Relaxed surfaces of Mg2ZrN2 (P-3m1)

Miller indices refer to the conventional cell with roughly a = 3.2 Å, c = 7.8 Å. A slab's termination, or an adsorbate's site, needn't be the most stable one. Unless it was free, the lattice is the bulk crystal's, which may come from another functional.

A (0001) slab with O added as an adsorbate (Mg6N6OZr3), relaxed in RPBE with the first 9 atoms held:
16
Lattice="0 5.5247 0 -4.7845 2.7623 0 0 0 20.098" pbc="T T F"
Mg -1.595 0.921 6.249
Mg -3.19 3.683 6.249
Mg 0 3.683 6.249
N -3.19 1.842 7.468
N 0 1.842 7.468
N -1.595 4.604 7.468
Zr 0 0 8.799
Zr -1.595 2.762 8.799
Zr -3.19 5.525 8.799
N -1.595 0.921 9.898
N -3.19 3.683 10.342
N 0 3.683 10.342
Mg -3.035 1.752 11.331
Mg -0.154 1.752 11.331
Mg -1.595 4.782 11.331
O -1.595 0.921 12.477

A (0001) slab with O added as an adsorbate (Mg6N6OZr3), relaxed in RPBE with the first 9 atoms held:
16
Lattice="0 5.5247 0 -4.7845 2.7623 0 0 0 20.098" pbc="T T F"
Mg -1.595 0.921 6.249
Mg -3.19 3.683 6.249
Mg 0 3.683 6.249
N -3.19 1.842 7.468
N 0 1.842 7.468
N -1.595 4.604 7.468
Zr 0 0 8.799
Zr -1.595 2.762 8.799
Zr -3.19 5.525 8.799
N -1.643 0.949 10.131
N 0 3.626 10.131
N -3.14 3.711 10.131
Mg -3.352 1.935 11.333
Mg -4.784 4.416 11.333
Mg -1.432 4.697 11.333
O 0 0 12.432

A (0001) slab with CO added as an adsorbate (CMg6N6OZr3), relaxed in RPBE with the first 9 atoms held:
17
Lattice="0 5.5247 0 -4.7845 2.7623 0 0 0 20.098" pbc="T T F"
Mg -1.595 0.921 6.249
Mg -3.19 3.683 6.249
Mg 0 3.683 6.249
N -3.19 1.842 7.468
N 0 1.842 7.468
N -1.595 4.604 7.468
Zr 0 0 8.799
Zr -1.595 2.762 8.799
Zr -3.19 5.525 8.799
N -1.595 0.927 10.122
N -3.184 3.679 10.123
N -0.006 3.679 10.123
Mg -3.185 1.843 11.346
Mg -0.005 1.843 11.346
Mg -1.595 4.597 11.345
C -1.597 2.767 13.047
O -1.597 2.765 14.223
